Relaxed crystal structures

LiNiF6 (R-3), relaxed in r2SCAN+U:
{"group": "R-3", "cell": {"a": 4.755, "c": 12.766}, "sites": [["Li", "3a", 0, 0, 0], ["Ni", "3b", 0, 0, 0.5], ["F", "18f", 0.0306, 0.3612, 0.2457]]}

BeF2 (P42/mnm), no spin, relaxed in r2SCAN+U:
{"group": "P4_2/mnm", "cell": {"a": 4.219, "c": 2.535}, "sites": [["Be", "2a", 0, 0, 0], ["F", "4f", 0.3101, 0.3101, 0]]}

BeNiF6 (R-3), relaxed in HSE06:
{"group": "R-3", "cell": {"a": 4.641, "c": 12.133}, "sites": [["Be", "3a", 0, 0, 0], ["Ni", "3b", 0, 0, 0.5], ["F", "18f", -0.0007, 0.3836, 0.2507]]}
